Relaxed surfaces of InPt4 (P4/m)

Miller indices refer to the conventional cell with roughly a = 8.9 Å, c = 4.0 Å. A slab's termination, or an adsorbate's site, needn't be the most stable one. Unless it was free, the lattice is the bulk crystal's, which may come from another functional.

A (311) slab (20 In and 80 Pt atoms), relaxed in r2SCAN:
100
Lattice="9.7943 0 0 4.8714 14.1517 0 0 0 23.6254" pbc="T T F"
In 3.261 0.03 6.996
In 3.232 5.668 7.024
In 8.127 8.484 7.015
In 13.039 11.33 7.001
Pt 8.163 0.089 7.227
Pt 0.765 1.46 7.236
Pt 5.755 1.487 7.225
Pt 8.157 2.832 7.241
Pt 3.261 2.855 7.229
Pt 10.531 4.231 7.239
Pt 10.549 7.054 7.243
Pt 10.59 9.923 7.247
Pt 8.141 11.341 7.247
Pt 5.673 12.756 7.232
Pt 10.602 12.794 7.23
Pt 5.747 4.218 7.289
Pt 8.14 5.584 7.29
Pt 5.714 7.02 7.318
Pt 3.238 8.477 7.256
Pt 5.691 9.884 7.258
Pt 1.652 0.033 9.489
In 6.527 0.04 9.47
Pt 4.078 1.444 9.501
In 1.633 2.87 9.488
Pt 4.094 4.308 9.533
Pt 11.418 5.668 9.521
Pt 8.905 7.069 9.529
In 11.388 8.481 9.484
Pt 4.036 9.907 9.525
Pt 8.925 9.886 9.505
In 6.484 11.319 9.481
Pt 11.391 11.328 9.495
Pt 13.827 12.734 9.48
Pt 8.933 12.763 9.49
Pt 8.986 1.444 9.572
Pt 6.533 2.879 9.601
Pt 8.945 4.254 9.611
Pt 6.52 5.658 9.564
Pt 4.076 7.069 9.553
Pt 6.504 8.462 9.557
Pt 12.196 12.743 11.748
Pt 4.861 0.017 11.767
Pt 2.436 1.433 11.813
Pt 7.333 1.433 11.813
In 4.876 2.872 11.835
Pt 2.447 4.27 11.833
Pt 4.886 5.709 11.841
In 9.79 5.696 11.842
Pt 2.448 7.107 11.812
Pt 7.314 7.108 11.834
Pt 4.871 8.509 11.813
Pt 9.769 8.509 11.813
Pt 7.295 9.91 11.814
Pt 12.223 9.91 11.791
Pt 4.857 11.308 11.784
In 9.747 11.321 11.783
Pt 7.296 12.748 11.792
In 14.661 14.145 11.79
Pt 9.805 2.849 11.858
Pt 7.341 4.275 11.877
Pt 10.592 12.764 14.014
Pt 13.004 14.138 14.024
Pt 0.793 1.421 14.124
Pt 5.68 1.422 14.053
Pt 3.219 2.833 14.137
Pt 5.711 4.283 14.145
Pt 10.604 4.254 14.135
In 3.259 5.698 14.144
Pt 8.146 5.689 14.13
Pt 5.707 7.111 14.101
Pt 10.612 7.131 14.12
In 8.149 8.537 14.141
Pt 3.239 8.556 14.069
Pt 5.667 9.948 14.072
Pt 10.632 9.948 14.096
Pt 8.119 11.35 14.105
Pt 13.017 11.36 14.062
Pt 5.649 12.71 14.093
In 8.11 14.148 14.138
In 8.139 2.826 14.156
Pt 4.029 9.998 16.308
Pt 11.397 11.434 16.335
Pt 13.79 12.799 16.336
Pt 1.611 0.011 16.396
Pt 6.509 0.033 16.384
Pt 4.106 1.406 16.39
Pt 8.91 1.379 16.401
Pt 6.503 2.777 16.398
Pt 8.935 4.224 16.395
Pt 4.07 4.262 16.393
Pt 11.396 5.677 16.379
Pt 4.052 7.134 16.367
Pt 8.947 7.095 16.378
Pt 6.504 8.541 16.37
Pt 8.988 9.964 16.383
Pt 9.006 12.787 16.386
In 1.61 2.836 16.629
In 6.499 5.687 16.625
In 11.41 8.534 16.61
In 6.511 11.35 16.601

A (211) slab (16 In and 64 Pt atoms), relaxed in r2SCAN with the first 30 atoms held:
80
Lattice="9.7943 0 0 -3.2819 11.5488 0 0 0 25.6401" pbc="T T F"
Pt -0.026 6.951 10.844
Pt 4.871 6.951 10.844
Pt 2.445 8.328 11.148
Pt 7.294 8.334 11.116
In -0.032 9.711 11.42
Pt 4.847 9.698 11.42
Pt -2.491 11.112 11.687
Pt 2.412 11.09 11.708
Pt 3.242 0.94 11.98
In 8.128 0.945 11.97
Pt 0.795 2.335 12.259
Pt 5.692 2.335 12.259
In 3.256 3.725 12.548
Pt 8.142 3.73 12.537
Pt 0.798 5.107 12.831
Pt 5.69 5.13 12.809
In -1.661 6.508 13.097
Pt 3.255 6.521 13.098
Pt 0.808 7.885 13.401
Pt 5.657 7.891 13.369
Pt -1.667 9.268 13.674
Pt 3.23 9.268 13.674
Pt 5.653 10.651 13.946
Pt 0.804 10.645 13.979
In 1.609 0.479 14.25
Pt 6.488 0.466 14.25
Pt 4.053 1.858 14.538
Pt 8.944 1.88 14.517
Pt 1.601 3.257 14.811
In 6.487 3.262 14.8
Pt 4.04 0.735 7.435
In 1.59 2.013 7.422
Pt 6.45 2.053 7.659
Pt -0.884 3.311 7.841
Pt 4.072 3.419 7.836
Pt 1.615 4.729 8.082
Pt 6.53 4.7 8.059
Pt -0.894 6.035 8.319
Pt 4.077 6.038 8.364
In 1.584 7.478 8.362
Pt 6.49 7.331 8.624
Pt -0.878 8.742 8.862
Pt 4.036 8.743 8.929
In 6.457 10.133 8.924
Pt 1.567 10.145 9.087
Pt -0.943 11.472 9.366
Pt 4.058 11.505 9.35
Pt -0.025 1.312 9.609
In 4.892 1.379 9.812
Pt 2.415 2.772 10.03
Pt 7.358 2.771 10.067
In -0.002 4.19 10.272
Pt 4.885 4.195 10.354
Pt 2.447 5.612 10.61
Pt 7.307 5.558 10.623
Pt -0.84 4.632 15.05
Pt 4.079 4.652 15.095
Pt 6.483 6.062 15.311
In 1.617 6.03 15.359
Pt 4.067 7.441 15.535
Pt -0.859 7.452 15.625
Pt 1.6 8.851 15.828
In 6.572 8.967 16.126
Pt 4.091 10.303 16.25
Pt -0.759 10.239 16.315
Pt 0.043 0.149 16.507
Pt 4.91 0.06 16.703
Pt 2.51 1.386 16.776
Pt 7.312 1.418 16.789
Pt 4.891 2.731 17.065
In -0.014 2.751 17.314
Pt 2.41 4.12 17.311
Pt 7.327 4.114 17.275
Pt -0.044 5.512 17.55
In 4.868 5.378 17.837
Pt 2.358 6.788 17.849
Pt 7.289 6.866 17.764
Pt 4.76 8.089 17.994
In -0.06 8.263 18.226
Pt 2.435 9.47 18.203

A (211) slab (16 In and 64 Pt atoms), relaxed in r2SCAN with the first 32 atoms held:
80
Lattice="9.7943 0 0 -3.2819 11.5488 0 0 0 25.3946" pbc="T T F"
Pt -0.026 6.951 10.577
Pt 4.871 6.951 10.577
Pt 7.294 8.334 10.849
Pt 2.445 8.328 10.882
In -0.032 9.711 11.153
Pt 4.847 9.698 11.153
Pt -2.491 11.112 11.42
Pt 2.412 11.09 11.441
Pt 3.242 0.94 11.714
In 8.128 0.945 11.703
Pt 0.795 2.335 11.992
Pt 5.692 2.335 11.992
In 3.256 3.725 12.281
Pt 8.142 3.73 12.27
Pt 5.69 5.13 12.543
Pt 0.798 5.107 12.564
In -1.661 6.508 12.831
Pt 3.255 6.521 12.831
Pt 0.808 7.885 13.135
Pt 5.657 7.891 13.102
Pt -1.667 9.268 13.407
Pt 3.23 9.268 13.407
Pt 0.804 10.645 13.712
Pt 5.653 10.651 13.679
In 1.609 0.479 13.984
Pt 6.488 0.466 13.983
Pt 4.053 1.858 14.272
Pt 8.944 1.88 14.25
Pt 1.601 3.257 14.544
In 6.487 3.262 14.533
Pt -0.846 4.652 14.822
Pt 4.051 4.652 14.822
In 1.617 2.028 7.226
Pt 6.534 2.141 7.43
Pt -0.842 3.378 7.618
Pt 4.076 3.417 7.612
Pt 1.618 4.753 7.839
Pt 6.507 4.756 7.801
Pt -0.896 6.087 8.061
Pt 4.072 6.077 8.097
In 1.581 7.484 8.082
Pt 6.496 7.379 8.359
Pt -0.881 8.788 8.611
Pt 4.044 8.758 8.655
In 6.451 10.169 8.661
Pt 1.558 10.101 8.917
Pt -0.919 11.531 9.061
Pt 4.027 11.523 9.09
In 4.796 1.276 9.288
Pt -0.044 1.319 9.36
Pt 2.442 2.769 9.774
Pt 7.333 2.781 9.825
In 0.001 4.196 10.033
Pt 4.899 4.188 10.101
Pt 2.454 5.617 10.346
Pt 7.306 5.574 10.352
In 1.604 6.035 15.106
Pt 6.48 6.035 15.059
Pt 4.034 7.433 15.302
Pt -0.842 7.462 15.373
In 6.474 8.835 15.582
Pt 1.597 8.867 15.575
Pt -0.726 10.286 16.023
Pt 4.082 10.316 15.959
Pt 0.029 0.109 16.322
Pt 4.917 0.099 16.429
Pt 2.498 1.424 16.525
Pt 7.318 1.439 16.518
Pt 4.895 2.77 16.792
In -0.012 2.765 17.029
Pt 7.326 4.155 17.031
Pt 2.414 4.161 17.052
Pt -0.028 5.568 17.311
Pt 7.292 6.875 17.535
In 4.867 5.446 17.567
Pt 2.431 6.855 17.588
Pt 4.858 8.211 17.773
Pt 2.465 9.53 17.941
Pt -2.465 9.555 17.949
In -0.013 8.299 18.046

A (221) slab (20 In and 80 Pt atoms), relaxed in r2SCAN with the first 38 atoms held:
100
Lattice="12.006 0 0 5.3547 10.7458 0 0 0 27.2357" pbc="T T F"
Pt 4.675 4.355 11.401
In 13.324 9.748 11.38
Pt 9.989 0.985 11.645
Pt 6.68 6.324 11.64
In 11.99 2.976 11.895
Pt 8.661 8.315 11.868
Pt 13.993 4.946 12.133
Pt 10.667 10.319 12.133
Pt 7.319 1.576 12.398
In 3.99 6.915 12.371
Pt 9.3 3.567 12.626
Pt 5.991 8.906 12.621
In 2.656 0.143 12.886
Pt 11.305 5.536 12.865
Pt 13.321 7.514 13.123
Pt 4.663 2.148 13.152
Pt 6.651 4.117 13.374
Pt 15.332 9.49 13.374
Pt 11.988 0.72 13.625
Pt 8.64 6.086 13.595
Pt 1.998 2.698 13.882
In 10.646 8.091 13.861
Pt 4.002 4.667 14.121
Pt 12.666 10.074 14.126
Pt 5.983 6.658 14.35
In 9.313 1.319 14.376
Pt 11.316 3.288 14.614
Pt 7.99 8.661 14.614
In 13.319 5.258 14.853
Pt 9.997 10.665 14.879
Pt 6.623 1.91 15.108
Pt 15.32 7.249 15.103
Pt 8.627 3.879 15.346
In 5.334 9.232 15.368
Pt 1.986 0.491 15.633
Pt 10.643 5.857 15.604
Pt 3.974 2.46 15.855
Pt 12.654 7.833 15.855
Pt 10.637 3.317 7.403
Pt 12.604 5.158 7.667
In 7.972 3.514 7.804
Pt 14.561 7.06 7.908
Pt 4.47 8.968 8.153
Pt 10.025 5.714 8.282
Pt 1.116 0.189 8.39
In 10.439 0.823 8.37
Pt 11.969 7.617 8.418
Pt 3.212 2.053 8.591
Pt 13.862 9.51 8.693
Pt 5.464 4.066 8.75
Pt 7.462 6.01 8.98
Pt 12.632 2.727 9.181
In 2.781 4.633 9.208
Pt 9.428 8.082 9.219
Pt 11.324 10.011 9.404
Pt 8.001 1.26 9.584
Pt 4.759 6.615 9.577
In 6.739 8.554 9.681
Pt 9.98 3.231 9.976
Pt 8.666 10.549 10.128
In 5.355 1.789 10.267
Pt 12.01 5.26 10.253
Pt 14.021 7.177 10.492
Pt 7.371 3.762 10.677
Pt 16.001 9.191 10.728
Pt 9.33 5.797 10.934
Pt 0.61 0.405 10.966
Pt 2.645 2.392 11.195
Pt 11.332 7.752 11.198
Pt 5.941 4.44 16.107
Pt 14.665 9.79 16.075
Pt 11.314 1.051 16.291
In 7.966 6.42 16.326
Pt 13.335 3.057 16.519
Pt 9.926 8.408 16.61
In 11.966 10.416 16.784
Pt 3.311 5.045 16.931
Pt 8.594 1.648 17.064
In 10.621 3.633 17.247
Pt 5.256 7.04 17.187
Pt 7.264 9.073 17.486
Pt 12.679 5.608 17.645
Pt 3.843 0.251 17.699
Pt 5.846 2.254 17.904
In 14.682 7.52 18.051
Pt 16.658 9.595 18.091
Pt 7.867 4.157 18.155
Pt 1.25 0.803 18.355
Pt 10.035 6.16 18.393
Pt 3.183 2.8 18.51
Pt 12.002 8.123 18.511
Pt 14.023 10.097 18.747
In 5.263 4.786 18.912
Pt 7.371 6.74 18.914
Pt 10.647 1.285 18.97
Pt 12.575 3.254 19.126
Pt 11.366 10.654 19.345
In 9.347 8.694 19.379
In 7.96 1.853 19.808
Pt 9.973 3.777 19.792

A (110) slab (16 In and 64 Pt atoms), relaxed in r2SCAN:
80
Lattice="8.018 0 0 0 12.6378 0 0 0 26.9778" pbc="T T F"
Pt 2.005 3.345 7.527
Pt 2.005 9.455 7.536
In 0.042 11.319 7.724
In 3.967 11.319 7.724
Pt 0.037 5.149 8.069
Pt 3.972 5.149 8.069
Pt 6.014 0.372 8.468
Pt 2.005 0.666 8.476
Pt 6.014 6.84 8.603
Pt 2.005 6.974 8.59
In 4.224 2.439 8.712
In 7.803 2.439 8.712
Pt 4.109 8.698 9.008
Pt 7.918 8.698 9.008
Pt 6.014 10.576 9.607
Pt 6.014 4.367 9.683
Pt 2.005 10.767 9.789
Pt 2.005 4.493 9.877
Pt 0.014 0.016 10.317
Pt 3.995 0.016 10.317
Pt 4.022 6.355 10.455
Pt 8.005 6.355 10.455
Pt 6.014 1.907 10.88
Pt 2.005 1.95 10.922
Pt 2.005 8.233 11.023
Pt 6.014 8.177 11.03
In 4.039 10.079 11.544
In 7.988 10.079 11.544
Pt 4.035 3.799 11.553
Pt 7.992 3.799 11.553
Pt 2.005 12.026 12.196
Pt 6.014 12.035 12.156
Pt 2.005 5.708 12.269
Pt 6.014 5.676 12.276
In 0.003 1.301 12.825
In 4.006 1.301 12.825
Pt 0.011 7.572 12.93
Pt 3.998 7.572 12.93
Pt 6.014 3.144 13.49
Pt 2.005 3.175 13.488
Pt 2.005 9.485 13.483
Pt 6.014 9.472 13.495
Pt 4.02 11.385 14.048
Pt 8.007 11.385 14.048
In 4.012 5.018 14.153
In 8.015 5.018 14.153
Pt 2.005 0.643 14.702
Pt 6.014 0.611 14.708
Pt 2.005 6.922 14.822
Pt 6.014 6.931 14.781
Pt 0.026 2.52 15.425
Pt 3.983 2.52 15.425
In 0.03 8.877 15.434
In 3.979 8.877 15.434
Pt 2.005 10.779 15.948
Pt 6.014 10.723 15.955
Pt 2.005 4.412 16.097
Pt 6.014 4.369 16.055
Pt 0.013 12.601 16.523
Pt 3.996 12.601 16.523
Pt 4.023 6.303 16.66
Pt 8.004 6.303 16.66
Pt 6.014 1.826 17.101
Pt 6.014 8.189 17.189
Pt 2.005 1.952 17.295
Pt 2.005 8.38 17.371
Pt 0.1 10.259 17.969
Pt 3.909 10.259 17.969
In 0.215 3.88 18.266
In 3.794 3.88 18.266
Pt 6.014 11.983 18.388
Pt 2.005 12.117 18.375
Pt 6.014 5.653 18.502
Pt 2.005 5.946 18.509
Pt 4.046 1.17 18.909
Pt 7.981 1.17 18.909
In 4.051 7.638 19.254
In 7.976 7.638 19.254
Pt 6.014 9.502 19.441
Pt 6.014 2.974 19.451

A (201) slab (16 In and 64 Pt atoms), relaxed in r2SCAN with the first 30 atoms held:
80
Lattice="8.9363 0 0 0 12.006 0 0 0 26.2963" pbc="T T F"
Pt 0.897 3.379 11.038
In 5.361 9.35 11.067
Pt 1.761 6.044 11.34
Pt 6.251 0.018 11.36
Pt 2.655 8.7 11.65
In 7.166 2.693 11.653
Pt 8.064 5.383 11.933
Pt 3.565 11.369 11.948
Pt 4.468 2.029 12.249
Pt 0 8.032 12.249
Pt 5.371 4.695 12.551
Pt 0.873 10.681 12.565
In 1.77 1.365 12.845
Pt 6.281 7.364 12.849
Pt 2.685 4.04 13.138
Pt 7.176 10.02 13.158
In 3.576 6.714 13.432
Pt 8.039 0.679 13.46
Pt 0 3.368 13.741
Pt 4.468 9.371 13.741
Pt 0.897 6.056 14.022
In 5.361 0.021 14.051
Pt 6.251 2.695 14.344
Pt 1.761 8.721 14.324
In 7.166 5.371 14.637
Pt 2.655 11.377 14.634
Pt 3.565 2.041 14.932
Pt 8.064 8.06 14.917
Pt 4.468 4.706 15.233
Pt 0 10.709 15.233
Pt 2.624 10.841 7.445
In 3.5 1.451 7.456
Pt 7.965 7.512 7.752
In 5.342 6.691 7.943
Pt 8.916 10.068 7.938
Pt 4.39 4.054 7.97
Pt 0.844 0.735 8.179
Pt 1.727 3.408 8.406
Pt 6.228 9.437 8.418
In 7.132 0.084 8.49
Pt 2.651 6.039 8.674
Pt 8.088 2.762 8.948
Pt 3.618 8.692 8.885
Pt 0.015 5.366 9.077
Pt 4.54 11.422 9.23
Pt 5.454 2.029 9.475
Pt 0.972 7.973 9.552
Pt 6.369 4.717 9.785
In 1.784 10.683 9.944
Pt 2.719 1.392 10.182
Pt 7.192 7.309 10.247
In 3.587 4.06 10.501
Pt 8.026 10.01 10.538
Pt 4.49 6.707 10.73
Pt 8.915 0.691 10.797
Pt 0.869 1.376 15.466
Pt 5.404 7.388 15.497
In 1.777 4.07 15.79
Pt 6.299 10.039 15.752
Pt 7.163 0.71 16.023
Pt 2.669 6.77 16.079
Pt 8.023 3.387 16.341
In 3.519 9.426 16.579
Pt 4.396 0.052 16.807
Pt 8.888 6.113 16.818
Pt 0.881 8.74 17.103
In 5.238 2.684 17.219
Pt 6.249 5.332 17.348
Pt 1.735 11.436 17.284
Pt 2.604 2.006 17.589
Pt 3.516 4.72 17.846
In 7.216 7.976 17.833
Pt 8.185 10.735 17.883
Pt 4.511 7.361 18.072
Pt 0.083 1.34 18.201
Pt 5.584 10.051 18.317
Pt 0.916 3.994 18.358
Pt 6.448 0.606 18.59
In 1.849 6.708 18.772
Pt 7.3 3.222 18.853

A (101) slab (12 In and 48 Pt atoms), relaxed in r2SCAN with the first 24 atoms held:
60
Lattice="8.9363 0 0 0 9.7943 0 0 0 24.9562" pbc="T T F"
Pt 7.176 3.258 10.471
In 7.166 8.173 10.462
Pt 4.468 2.461 10.828
Pt 4.468 7.359 10.828
Pt 1.761 1.665 11.185
In 1.77 6.544 11.193
Pt 8.064 0.855 11.548
Pt 8.039 5.704 11.57
Pt 5.371 0.011 11.927
In 5.361 4.897 11.932
Pt 2.655 4.101 12.289
Pt 2.685 9.003 12.287
Pt 0 3.282 12.657
Pt 0 8.179 12.657
Pt 6.281 2.463 13.024
Pt 6.251 7.355 13.026
In 3.576 1.667 13.381
Pt 3.565 6.553 13.386
Pt 0.897 0.86 13.743
Pt 0.873 5.709 13.765
In 7.166 0.02 14.12
Pt 7.176 4.899 14.128
Pt 4.468 4.102 14.486
Pt 4.468 9 14.486
Pt 4.371 0.829 7.457
In 1.783 4.956 7.461
Pt 4.426 5.829 7.497
Pt 1.756 0.121 7.759
In 5.426 3.297 7.991
Pt 8.083 4.197 8.085
Pt 8.115 9.096 8.073
Pt 5.437 8.26 8.291
Pt 2.627 2.57 8.598
Pt 2.637 7.463 8.61
Pt 8.905 1.756 8.821
Pt 0.039 6.635 8.894
Pt 6.336 0.926 9.324
Pt 6.322 5.797 9.374
In 3.595 0.028 9.82
Pt 3.567 4.899 9.79
Pt 0.897 4.079 10.12
Pt 0.9 9.007 10.162
Pt 1.778 3.305 14.8
In 1.767 8.192 14.774
Pt 8.018 7.349 15.121
Pt 8.035 2.464 15.167
Pt 5.342 1.629 15.662
In 5.261 6.461 15.736
Pt 2.735 0.819 15.974
Pt 2.642 5.615 15.989
Pt 0.014 9.74 16.352
Pt 0.031 4.805 16.48
Pt 6.301 4.019 16.691
Pt 6.215 8.968 16.672
Pt 3.441 8.139 16.867
In 3.594 3.292 17.126
Pt 0.924 2.391 17.183
Pt 0.887 7.28 17.162
Pt 7.255 6.527 17.506
In 7.211 1.588 17.743

A (100) slab (16 In and 64 Pt atoms), relaxed in r2SCAN:
80
Lattice="8.018 0 0 0 8.9363 0 0 0 32.2125" pbc="T T F"
Pt 2.023 0.057 7.541
Pt 0.014 4.469 7.474
In 0.004 7.188 7.915
In 3.987 7.176 7.952
Pt 1.922 2.679 8.198
Pt 6.115 2.746 8.221
Pt 5.946 5.502 8.823
Pt 4.105 0.985 8.948
Pt 7.947 0.859 9.01
Pt 2.036 5.418 8.963
In 4.016 3.653 9.674
Pt 5.999 8.083 9.755
In 0.004 3.591 9.984
Pt 1.994 8.042 9.98
Pt 4.032 6.308 10.698
Pt 6.013 1.737 10.791
Pt 2.017 1.753 10.808
Pt 7.978 6.311 10.757
Pt 2.04 4.483 11.643
Pt 5.977 4.485 11.603
Pt 4.038 8.932 11.637
Pt 7.985 8.925 11.675
Pt 4.017 2.671 12.481
Pt 2.008 7.17 12.527
Pt 6.002 7.165 12.52
Pt 8.015 2.648 12.558
Pt 2.014 0.874 13.399
Pt 6.006 0.872 13.415
In 4.016 5.363 13.414
In 8.01 5.351 13.398
Pt 2.011 3.564 14.314
Pt 6.01 3.558 14.313
Pt 4.015 8.028 14.305
Pt 8.01 8.027 14.316
In 0 1.771 15.226
In 4.01 1.777 15.196
Pt 1.998 6.242 15.198
Pt 6.021 6.242 15.218
Pt 2.004 -0.001 16.093
Pt 6.013 0.001 16.12
Pt 0.001 4.468 16.107
Pt 4.01 4.468 16.105
Pt 2.012 2.695 16.994
Pt 6.007 2.695 17.015
In 0.001 7.16 17.016
In 4.009 7.165 16.987
Pt 0.006 0.908 17.907
Pt 4.001 0.909 17.897
Pt 2.001 5.379 17.899
Pt 6.02 5.372 17.899
In 0.007 3.574 18.798
In 4.001 3.585 18.815
Pt 1.997 8.065 18.797
Pt 6.023 8.063 18.813
Pt 1.993 1.772 19.692
Pt 6.017 1.766 19.686
Pt 0.008 6.265 19.731
Pt 4.006 6.289 19.654
Pt 3.976 0.012 20.538
Pt 0.029 0.005 20.576
Pt 1.968 4.451 20.61
Pt 6.049 4.454 20.57
Pt 2.004 7.199 21.422
Pt 6.026 7.184 21.405
Pt 0.023 2.628 21.515
Pt 3.969 2.625 21.455
Pt 6.003 0.894 22.233
In 4.013 5.345 22.228
Pt 1.99 0.853 22.457
In 0.007 5.283 22.538
Pt 6.045 3.518 23.25
Pt 3.938 8.077 23.203
Pt 0.096 7.952 23.264
Pt 1.937 3.434 23.389
Pt 2.106 6.19 23.992
Pt 5.931 6.257 24.015
In 4.013 1.748 24.297
In 7.996 1.76 24.261
Pt 4.023 4.468 24.738
Pt 6.032 8.88 24.672

A (201) slab (16 In and 64 Pt atoms), relaxed in r2SCAN with the first 32 atoms held:
80
Lattice="8.9363 0 0 0 12.006 0 0 0 25.9864" pbc="T T F"
Pt 0 0.69 10.757
Pt 4.468 6.693 10.757
Pt 0.897 3.379 11.038
In 5.361 9.35 11.067
Pt 1.761 6.044 11.34
Pt 6.251 0.018 11.36
Pt 2.655 8.7 11.65
In 7.166 2.693 11.653
Pt 8.064 5.383 11.933
Pt 3.565 11.369 11.948
Pt 4.468 2.029 12.249
Pt 0 8.032 12.249
Pt 5.371 4.695 12.551
Pt 0.873 10.681 12.565
In 1.77 1.365 12.845
Pt 6.281 7.364 12.849
Pt 2.685 4.04 13.138
Pt 7.176 10.02 13.158
In 3.576 6.714 13.432
Pt 8.039 0.679 13.46
Pt 0 3.368 13.741
Pt 4.468 9.371 13.741
Pt 0.897 6.056 14.022
In 5.361 0.021 14.051
Pt 6.251 2.695 14.344
Pt 1.761 8.721 14.324
In 7.166 5.371 14.637
Pt 2.655 11.377 14.634
Pt 3.565 2.041 14.932
Pt 8.064 8.06 14.917
Pt 4.468 4.706 15.233
Pt 0 10.709 15.233
In 3.529 1.414 7.435
Pt 2.6 10.833 7.44
Pt 7.004 4.884 7.485
Pt 7.943 7.441 7.74
In 5.204 6.846 7.784
Pt 4.466 4.006 7.888
Pt 8.911 9.989 7.931
Pt 0.836 0.726 8.148
Pt 1.808 3.357 8.402
Pt 6.237 9.417 8.396
In 7.149 0.063 8.483
Pt 2.725 6.02 8.653
Pt 8.082 2.766 8.911
Pt 3.604 8.717 8.904
Pt 0.139 5.355 9.082
Pt 4.547 11.398 9.218
Pt 5.447 1.99 9.481
Pt 0.975 7.953 9.539
In 1.771 10.678 9.942
Pt 6.286 4.693 9.96
Pt 2.722 1.37 10.174
Pt 7.169 7.317 10.262
In 3.579 4.037 10.471
Pt 8.027 10.001 10.535
Pt 0.86 1.395 15.469
Pt 5.377 7.411 15.478
In 1.757 4.056 15.779
Pt 6.296 10.036 15.751
Pt 7.159 0.712 16.035
Pt 2.65 6.751 16.075
Pt 7.918 3.367 16.48
In 3.493 9.443 16.569
Pt 4.406 0.073 16.797
Pt 8.86 6.067 16.828
Pt 0.873 8.712 17.104
Pt 6.213 5.371 17.278
Pt 1.742 11.441 17.273
In 5.371 2.715 17.413
Pt 2.638 2.006 17.58
Pt 3.539 4.697 17.832
In 7.221 7.965 17.822
Pt 8.196 10.727 17.867
Pt 0.017 1.391 18.133
Pt 4.479 7.367 18.057
Pt 0.914 3.939 18.313
Pt 5.557 9.988 18.307
Pt 6.435 0.527 18.572
In 1.839 6.663 18.764
